Relaxed structures: amorphous Ge50Si14Se36

A learned potential made each cell by melting and quenching, and DFT then relaxed it at 0 K.

A cell of the glass, with its volume free (50 Ge, 36 Se and 14 Si atoms), relaxed in r2SCAN+rVV10:
100
Lattice="13.5217 0 0 0 13.5217 0 0 0 13.5217" pbc="T T T"
Ge 11.702 9.207 0.049
Se 6.704 0.717 0.2
Se 4.288 5.903 0.304
Se 3.512 1.056 0.433
Ge 11.896 6.773 0.419
Ge 1.107 1.017 0.546
Si 5.895 10.296 0.477
Se 11.126 0.329 0.584
Si 2.141 8.858 0.598
Ge 7.732 8.672 0.909
Ge 9.03 12.311 0.996
Ge 9.859 9.982 1.45
Ge 0.758 12.267 1.567
Ge 0.247 3.072 1.725
Ge 10.084 3.803 2.224
Si 11.642 1.939 2.262
Ge 6.694 4.741 2.253
Si 3.72 2.304 2.351
Ge 5.179 11.32 2.495
Ge 6.371 13.435 2.477
Ge 4.207 4.704 2.553
Ge 11.274 6.005 2.628
Si 2.796 11.458 2.732
Se 2.087 9.233 2.847
Ge 7.322 7.071 2.851
Se 8.53 12.933 3.305
Se 1.757 2.119 3.484
Se 8.173 3.336 3.515
Ge 12.499 11.788 3.451
Ge 13.126 4.806 3.643
Se 5.195 7.834 3.788
Ge 10.504 10.052 3.789
Se 5.298 1.493 3.855
Se 11.793 0.586 4.08
Se 1.108 6.552 4.339
Ge 11.025 7.702 4.393
Ge 5.943 10.074 4.547
Ge 8.647 7.376 4.913
Si 2.732 11.705 5.048
Ge 3.987 5.934 5.308
Ge 8.427 9.761 5.432
Ge 0.374 11.427 5.469
Ge 13.073 7.659 5.834
Ge 12.088 4.18 5.856
Se 3.047 0.226 5.984
Se 4.175 10.307 6.148
Se 6.095 4.712 6.265
Ge 0.723 0.096 6.511
Se 8.917 1.727 6.62
Se 10.639 12.311 6.742
Ge 13.504 2.46 6.839
Ge 8.169 5.847 6.762
Se 2.17 3.497 6.904
Ge 9.788 3.936 6.943
Si 13.425 9.783 7.154
Se 3.074 7.134 7.418
Se 12.885 5.871 7.532
Si 1.74 5.442 7.975
Ge 9.051 9.383 7.954
Ge 11.269 10.445 8.097
Se 6.874 12.475 8.064
Ge 10.371 0.64 8.208
Se 4.638 1.882 8.458
Ge 6.61 3.455 8.524
Se 1.58 10.021 8.711
Ge 9.022 7.049 8.781
Se 0.519 13.194 8.834
Ge 12.577 1.549 8.927
Si 7.532 10.696 9.345
Se 9.938 3.617 9.357
Si 5.808 0.349 9.567
Se 5.459 5.458 10.002
Se 5.866 9.29 9.992
Ge 10.922 5.698 10.174
Si 1.721 5.145 10.3
Ge 7.141 7.208 10.382
Se 12.581 8.001 10.359
Se 11.624 11.312 10.351
Ge 9.26 0.472 10.529
Se 7.237 1.718 10.734
Ge 0.228 10.04 10.765
Se 2.393 7.181 11.12
Se 4.632 12.574 11.057
Si 12.733 2.186 11.212
Ge 13.119 4.559 11.167
Se 2.725 3.404 11.341
Ge 10.552 9.103 11.279
Se 8.388 11.705 11.397
Se 0.62 0.486 11.811
Ge 5.002 4.153 12.062
Ge 10.57 1.794 12.223
Ge 10.097 6.009 12.46
Si 6.346 12.239 12.582
Ge 7.831 6.86 12.734
Se 3.94 9.702 12.904
Ge 9.555 3.776 13.31
Si 2.124 6.61 13.333
Ge 7.223 4.532 13.386
Ge 0.384 10.335 13.387
Ge 0.194 5.119 13.517

A cell of the glass, with its volume free (50 Ge, 36 Se and 14 Si atoms), relaxed in r2SCAN+rVV10:
100
Lattice="13.5875 0 0 0 13.5875 0 0 0 13.5875" pbc="T T T"
Ge 12.616 5.809 0.064
Se 2.881 9.777 0.099
Ge 9.835 3.19 0.281
Se 7.416 10.514 0.457
Ge 1.976 3.614 0.553
Ge 8.4 12.749 0.743
Ge 4.868 6.488 0.844
Ge 7.409 3.047 0.985
Ge 11.52 1.507 1.112
Se 4.791 0.353 1.338
Se 10.484 5.447 1.256
Ge 1.627 11.52 1.392
Ge 7.208 7.031 1.629
Si 7.037 0.802 1.719
Ge 11.119 10.406 1.708
Ge 10.63 12.856 1.688
Ge 0.684 5.453 1.817
Se 1.803 1.544 1.93
Ge 3.432 8.25 1.981
Ge 13.546 9.966 2.41
Se 4.317 4.758 2.491
Ge 7.18 9.36 2.585
Ge 13.223 1.974 2.826
Ge 1.087 7.756 2.844
Ge 3.642 12.043 2.803
Si 6.42 4.077 2.958
Ge 4.791 9.829 3.293
Se 7.78 5.785 3.65
Ge 9.503 9.85 3.596
Si 13.579 4.148 3.711
Si 7.319 0.977 4.02
Ge 10.6 13.418 4.052
Se 10.547 7.761 4.232
Se 6.777 12.362 4.444
Se 12.873 0.358 4.639
Se 9.356 1.817 4.557
Se 5.825 2.582 4.635
Ge 0.404 10.528 4.846
Se 3.183 13.31 4.77
Se 1.854 3.928 4.996
Se 11.865 4.686 5.069
Se 0.771 8.069 5.446
Ge 10.076 11.488 5.391
Se 4.26 6.861 5.479
Si 5.009 8.993 5.528
Ge 11.949 8.298 6.109
Se 7.22 9.188 6.177
Ge 2.192 11.631 6.163
Ge 12.116 10.729 6.405
Si 7.002 11.466 6.582
Ge 0.205 4.793 6.684
Ge 7.904 6.024 6.954
Si 3.876 10.208 7.13
Ge 11.546 1.23 7.291
Se 8.937 12.278 7.377
Ge 5.424 6.145 7.479
Se 8.234 3.662 7.646
Se 4.487 3.977 7.866
Se 5.294 11.784 8.041
Se 13.471 2.611 8.099
Ge 12.451 12.5 8.109
Ge 1.301 12.903 8.133
Ge 2.162 1.701 8.17
Si 11.554 7.435 8.318
Se 11.231 5.257 8.535
Se 2.938 8.861 8.71
Se 9.72 8.86 8.804
Si 6.411 3.323 8.883
Se 6.003 1.122 9.322
Ge 8.12 7.025 9.271
Ge 0.177 5.611 9.436
Si 4.53 7.343 9.41
Se 13.259 8.118 9.555
Se 10.356 1.827 9.798
Se 2.36 11.84 10.106
Se 6.373 8.314 10.41
Ge 12.026 11.784 10.41
Se 2.343 2.124 10.797
Se 3.077 6.189 10.786
Se 8.109 11.372 10.762
Se 6.652 4.623 10.893
Ge 10.198 10.165 10.93
Ge 8.945 5.615 11.148
Si 11.06 0.216 11.318
Ge 10.506 3.708 11.456
Si 12.736 4.645 11.548
Ge 0.444 10.754 11.503
Ge 6.57 0.956 11.635
Ge 2.59 13.54 11.862
Ge 8.75 13.33 11.99
Ge 0.463 2.823 12.3
Ge 5.192 10.445 12.565
Ge 4.89 12.968 12.608
Ge 5.817 3.09 12.677
Si 12.771 0.878 12.808
Ge 3.869 4.813 12.78
Si 0.689 12.688 13.06
Se 12.796 8.162 13.194
Ge 10.5 8.967 13.231
Ge 9.019 6.882 13.439

A cell of the glass, with its volume free (50 Ge, 36 Se and 14 Si atoms), relaxed in r2SCAN+rVV10:
100
Lattice="13.7033 0 0 0 13.7033 0 0 0 13.7033" pbc="T T T"
Se 6.727 10.505 0.064
Ge 11.577 0.128 0.197
Se 5.149 5.47 0.479
Ge 7.23 0.718 0.623
Ge 3.627 3.619 0.686
Ge 8.238 12.202 0.725
Ge 9.194 2.171 0.945
Ge 3.545 7.104 1.231
Se 8.537 4.46 1.328
Se 10.712 9.383 1.426
Ge 12.807 8.232 1.617
Si 1.201 1.518 2.043
Ge 0.252 4.844 2.05
Se 11.991 6.137 2.337
Ge 1.262 11.338 2.286
Se 12.977 2.728 2.435
Ge 11.753 13.159 2.563
Se 6.069 0.637 2.68
Se 3.573 11.351 2.896
Ge 3.197 2.672 3.023
Si 10.819 11 3.044
Ge 10.066 1.193 3.174
Se 5.146 8.231 3.238
Se 8.451 11.267 3.163
Ge 0.38 13.364 3.306
Ge 0.152 9.502 3.457
Si 8.062 4.615 3.562
Se 2.058 4.827 3.7
Ge 8.054 13.629 3.842
Se 5.855 4.089 4.011
Se 8.529 6.796 4.066
Si 3.68 9.638 4.393
Ge 9.425 3.015 4.763
Se 11.945 10.139 4.842
Se 1.746 8.54 4.95
Ge 6.466 7.304 5.177
Ge 0.599 3.421 5.403
Ge 0.597 0.757 5.543
Se 5.043 13.513 5.633
Se 11.358 3.963 5.781
Si 7.275 0.133 6.09
Ge 5.249 5.264 6.063
Se 7.058 9.431 6.115
Se 12.012 0.2 6.267
Ge 4.797 10.111 6.604
Ge 8.072 2.322 6.688
Ge 10.886 6.494 6.694
Se 13.392 6.478 6.719
Se 2.627 3.213 6.903
Ge 2.971 5.722 7.309
Se 8.326 12.253 7.36
Ge 11.728 2.185 7.527
Ge 1.888 0.025 7.595
Ge 6.481 3.843 7.682
Si 4.291 0.082 7.761
Se 13.319 10.672 7.797
Se 4.32 8.136 7.915
Se 10.355 8.92 8.309
Ge 9.538 2.068 8.604
Ge 0.234 7.572 8.735
Ge 4.598 11.614 8.711
Ge 5.368 1.919 8.918
Ge 1.712 2.157 8.911
Se 10.37 5.313 8.914
Si 0.749 12.203 9.047
Si 8.96 13.556 9.174
Se 7.344 7.453 9.313
Ge 2.453 8.583 9.335
Si 12.388 9.247 9.395
Ge 13.041 2.404 9.614
Si 6.564 5.305 9.601
Ge 4.115 5.273 9.69
Si 9.59 7.298 9.776
Se 10.782 12.347 9.89
Ge 2.585 10.933 9.998
Se 6.339 10.963 10.237
Ge 3.6 2.908 10.33
Se 0.405 5.636 10.281
Ge 12.883 13.577 10.332
Ge 7.076 0.864 10.412
Si 8.538 2.699 10.77
Ge 11.897 4.405 10.931
Ge 3.209 7.092 11.141
Se 7.562 4.608 11.527
Ge 11.752 9.671 11.769
Se 10.31 7.606 11.881
Se 10.152 2.232 12.345
Si 1.188 6.632 12.269
Si 5.484 11.69 12.261
Ge 5.718 0.391 12.425
Ge 3.309 10.671 12.356
Ge 3.714 1.894 12.57
Se 0.186 2.965 12.573
Se 4.42 8.449 12.744
Ge 13.562 12.948 12.697
Ge 0 8.63 13.035
Se 10.056 12.053 13.041
Ge 1.454 1.041 13.35
Ge 1.14 10.868 13.511
Ge 1.481 4.678 13.647

A cell of the glass, with its volume free (50 Ge, 36 Se and 14 Si atoms), relaxed in r2SCAN+rVV10:
100
Lattice="13.7167 0 0 0 13.7167 0 0 0 13.7167" pbc="T T T"
Ge 12.718 6.301 0.035
Se 5.317 12.713 0.114
Si 0.144 8.419 0.196
Se 7.329 2.284 0.607
Ge 12.519 1.43 0.687
Si 2.49 1.902 0.908
Ge 10.604 13.456 0.867
Se 0.803 3.364 1.28
Se 7.348 9.918 1.321
Ge 9.611 8.799 1.498
Se 11.435 11.226 1.514
Se 5.57 6.288 1.554
Se 4.372 2.784 1.675
Ge 11.062 3.082 1.72
Ge 9.274 6.376 1.669
Ge 11.555 5.45 2.035
Se 2.079 13.666 2.099
Se 0.695 9.222 2.296
Ge 13.382 0.373 2.701
Si 7.345 5.553 2.775
Se 2.474 6.339 2.85
Ge 7.499 3.14 2.859
Se 9.342 13.692 3.044
Si 9.658 2.323 3.49
Ge 12.965 11.756 3.531
Se 5.547 12.528 3.474
Ge 6.968 10.433 3.795
Si 0.83 7.544 3.873
Se 10.171 8.818 4.003
Ge 4.019 2.606 4.068
Ge 12.789 5.868 4.132
Se 4.596 9.339 4.148
Ge 2.29 0.828 4.481
Ge 2.857 4.762 4.65
Ge 13.694 1.763 4.774
Ge 6.327 2.147 4.76
Ge 11.013 12.616 4.862
Ge 0.529 4.144 5.142
Ge 7.114 6.31 5.066
Si 4.439 11.503 5.136
Se 2.394 12.461 5.626
Ge 9.29 7.36 5.693
Se 1.285 8.793 5.714
Se 10.957 5.513 5.832
Ge 9.732 2.062 5.882
Ge 7.72 0.319 5.953
Ge 5.411 7.884 5.95
Ge 11.88 0.846 6.149
Ge 6.588 4.141 6.171
Ge 3.783 6.139 6.539
Ge 9.752 11.098 6.56
Se 12.068 10.15 6.745
Se 5.44 11.529 7.172
Ge 0.464 5.066 7.443
Ge 1.791 7.147 7.448
Si 8.307 3.249 7.494
Si 4.756 4.316 7.724
Se 3.244 2.535 7.786
Ge 6.387 9.408 7.809
Ge 12.094 6.073 8.017
Se 7.227 1.346 8.142
Se 9.312 8.122 8.086
Si 11.582 8.452 8.128
Ge 12.063 0.726 8.623
Se 10.05 12.822 8.664
Se 0.329 12.987 9.1
Ge 1.615 3.782 9.187
Se 8.497 4.739 9.184
Ge 10.163 2.855 9.377
Se 4.746 8.47 9.731
Se 5.357 4.814 9.858
Ge 2.443 7.63 9.899
Ge 11.591 4.765 10.081
Se 12.755 8.795 10.123
Ge 3.089 5.31 10.453
Se 3.32 12.11 10.597
Ge 10.746 12.064 10.843
Ge 13.583 3.52 10.995
Se 6.004 0.97 11.064
Se 7.04 10.861 11.128
Si 12.988 13.019 11.089
Ge 4.73 10.324 11.222
Si 11.223 9.839 11.478
Ge 9.973 1.851 11.635
Se 9.552 8.341 11.849
Ge 12.427 1.511 11.875
Ge 10.921 6.298 12.001
Si 4.238 13.665 12.054
Si 6.948 12.912 12.186
Se 2.491 1.418 12.386
Ge 9.306 13.318 12.443
Ge 2.171 7.889 12.516
Se 0.475 11.856 12.711
Ge 0.789 4.743 12.939
Ge 3.116 5.601 12.916
Se 8.859 5.413 13.11
Si 12.612 10.343 13.333
Se 3.966 9.425 13.355
Ge 9.417 3.101 13.621
Ge 6.341 8.028 13.66

A cell of the glass, with its volume free (50 Ge, 36 Se and 14 Si atoms), relaxed in r2SCAN+rVV10:
100
Lattice="13.6189 0 0 0 13.6189 0 0 0 13.6189" pbc="T T T"
Se 2.956 8.512 0.833
Ge 3.774 5.606 0.925
Ge 11.807 1.514 0.994
Se 8.459 1.352 1.154
Se 3.849 2.853 1.207
Se 10.319 8.588 1.156
Ge 7.547 3.6 1.278
Ge 13.408 5.712 1.286
Ge 4.165 10.583 1.412
Se 9.389 5.115 1.469
Ge 2.273 12.349 1.457
Se 13.545 3.24 1.767
Se 8.049 11.61 1.89
Si 8.74 9.483 2.449
Ge 3.431 0.857 2.572
Se 6.819 8.115 2.577
Si 2.225 8.19 2.979
Se 2.079 5.858 3.058
Se 0.078 8.881 3.17
Si 12.069 0.491 3.344
Se 11.846 11.82 3.258
Ge 0.608 11.211 3.364
Ge 5.538 10.236 3.518
Ge 6.864 3.246 3.661
Ge 9.619 5.521 3.862
Se 5.617 1.126 3.968
Se 11.847 6.238 4.197
Se 2.158 1.907 4.299
Se 3.577 9.072 4.537
Se 5.415 5.128 4.58
Ge 8.086 7.457 4.695
Se 9.359 9.518 4.655
Ge 9.07 3.318 4.847
Ge 12.793 4.059 4.843
Si 0.287 0.762 4.877
Ge 10.387 1.125 4.994
Ge 1.594 4.935 5.309
Se 8.445 13.344 5.288
Ge 0.871 12.154 5.646
Ge 5.903 7.306 5.891
Se 3.218 12.049 6.015
Ge 5.082 1.704 6.335
Ge 3.976 4.045 6.257
Se 1.305 7.103 6.381
Ge 7.428 1.127 7.093
Ge 0 1.599 7.074
Ge 8.483 3.328 7.204
Ge 11.334 0.763 7.325
Ge 12.731 3.87 7.367
Si 3.758 0.064 7.505
Ge 8.84 11.152 7.603
Se 9.77 6.392 7.794
Se 13.499 11.483 7.951
Ge 10.633 2.908 8.22
Ge 4.141 5.369 8.346
Ge 6.103 6.785 8.342
Se 4.844 10.149 8.271
Ge 11.046 12.178 8.332
Si 1.974 6.375 8.413
Ge 1.916 1.14 8.582
Ge 7.884 5.16 8.724
Ge 7.645 13.011 8.835
Se 11.943 8.871 9.084
Ge 5.194 12.434 9.084
Ge 0.675 4.517 9.158
Si 9.97 7.766 9.612
Si 6.163 8.855 9.636
Ge 8.427 9.607 9.581
Se 5.802 2.176 9.761
Ge 0.817 12.981 9.824
Se 1.896 8.062 9.937
Ge 4.027 3.792 10.196
Se 12.529 5.636 10.353
Ge 10.039 2.613 10.52
Ge 1.793 2.746 10.529
Si 13.323 7.795 10.542
Ge 9.009 0.386 10.703
Si 10.928 12.627 10.715
Ge 8.596 4.534 11.098
Se 2.012 11.378 11.201
Si 4.122 12.237 11.254
Si 12.742 0.242 11.423
Se 12.305 2.496 11.436
Ge 9.705 6.638 11.766
Se 5.374 8.587 11.8
Ge 8.83 10.179 11.938
Si 5.866 1.597 12
Se 4.923 5.282 11.976
Se 11.048 11 12.267
Se 3.851 0.572 12.478
Ge 6.692 3.795 12.581
Ge 7.702 0.288 12.736
Se 13.083 8.248 12.735
Ge 11.917 6.062 12.81
Ge 5.264 10.806 12.801
Se 1.688 5.421 13.155
Si 7.472 11.6 13.249
Ge 8.36 8.097 13.258
Ge 1.601 2.908 13.497
Se 13.422 13.446 13.566

A cell of the glass, with its volume free (50 Ge, 36 Se and 14 Si atoms), relaxed in r2SCAN+rVV10:
100
Lattice="13.5333 0 0 0 13.5333 0 0 0 13.5333" pbc="T T T"
Se 2.448 4.592 0.024
Se 8.231 0.416 0.08
Ge 9.726 10.317 0.066
Ge 6.583 12.227 0.309
Ge 10.163 6.924 0.369
Ge 10.22 12.646 0.531
Ge 6.316 8.132 0.64
Ge 7.572 4.103 0.783
Ge 9.824 3.03 1.093
Ge 7.929 6.469 1.389
Ge 1.354 12.344 1.409
Se 11.311 5.023 1.534
Ge 4.294 1.57 1.577
Se 13.462 2.186 1.57
Se 2.408 7.77 1.722
Ge 10.902 8.861 1.682
Si 2.522 5.547 2.095
Ge 1.961 1.053 2.222
Ge 4.497 8.892 2.164
Si 5.864 3.301 2.33
Ge 13.351 9.104 2.255
Ge 5.255 12.88 2.291
Ge 3.432 11.214 2.374
Se 4.781 5.386 2.711
Ge 10.92 12.761 2.843
Ge 13.083 11.531 2.935
Ge 9.564 2.488 3.519
Se 1.069 4.734 3.627
Se 8.987 11.249 3.604
Ge 10.221 4.968 3.747
Ge 8.592 6.832 3.723
Ge 9.99 8.855 3.952
Ge 7.145 2.417 4.165
Ge 11.502 1.121 4.328
Se 5.32 8.687 4.39
Ge 5.842 0.347 4.481
Se 1.544 1.165 4.615
Se 0.209 8.514 4.829
Se 3.051 11.135 4.77
Ge 0.96 12.244 4.879
Ge 5.064 6.369 5.112
Si 0.343 6.285 5.216
Si 11.744 5.4 5.552
Ge 7.38 5.816 5.563
Ge 3.711 0.95 5.819
Si 9.046 11.989 5.805
Ge 11.408 9.095 6.081
Se 3.975 3.284 6.345
Ge 7.891 3.503 6.283
Se 10.87 13.201 6.266
Se 7.026 12.998 6.441
Se 12.168 3.345 6.482
Se 10.698 6.828 6.962
Se 8.994 10.193 7.137
Se 1.459 5.727 7.174
Se 0.52 12.312 7.194
Ge 6.454 10.497 7.281
Se 6.889 7.418 7.358
Ge 9.917 2.359 7.49
Si 4.611 6.768 7.516
Ge 5.945 3.225 7.749
Ge 2.339 0.254 7.879
Se 3.444 8.671 8.039
Si 1.537 7.524 8.632
Se 13.249 8.855 8.731
Se 3.567 11.97 8.889
Ge 12.66 3.859 9.038
Se 9.897 4.288 9.174
Ge 5.389 5.212 9.188
Se 12.49 1.422 9.329
Ge 1.349 2.178 9.361
Si 6.153 1.506 9.474
Se 7.103 11.359 9.559
Se 8.393 0.996 9.785
Si 5.414 12.848 9.901
Se 9.885 8.78 10.247
Se 3.688 4.022 10.411
Se 11.174 12.157 10.459
Se 1.626 6.668 10.731
Ge 12.859 7.521 10.781
Si 9.087 2.923 10.864
Ge 7.027 6.299 10.86
Ge 1.426 10.882 10.94
Ge 5.73 9.324 11.031
Si 5.334 2.704 11.311
Ge 10.36 6.593 11.29
Si 11.001 10.206 11.615
Ge 1.74 1.396 11.76
Ge 7.225 4.05 11.929
Se 12.518 4.083 12.122
Si 4.898 12.685 12.186
Se 3.742 10.653 12.345
Ge 10.881 2.28 12.406
Se 5.084 7.012 12.414
Se 13.136 9.465 12.384
Ge 11.848 13.452 12.409
Ge 0.733 12.814 12.516
Ge 3.99 1.28 12.69
Ge 7.355 10.042 13.008
Si 0.757 3.056 13.172
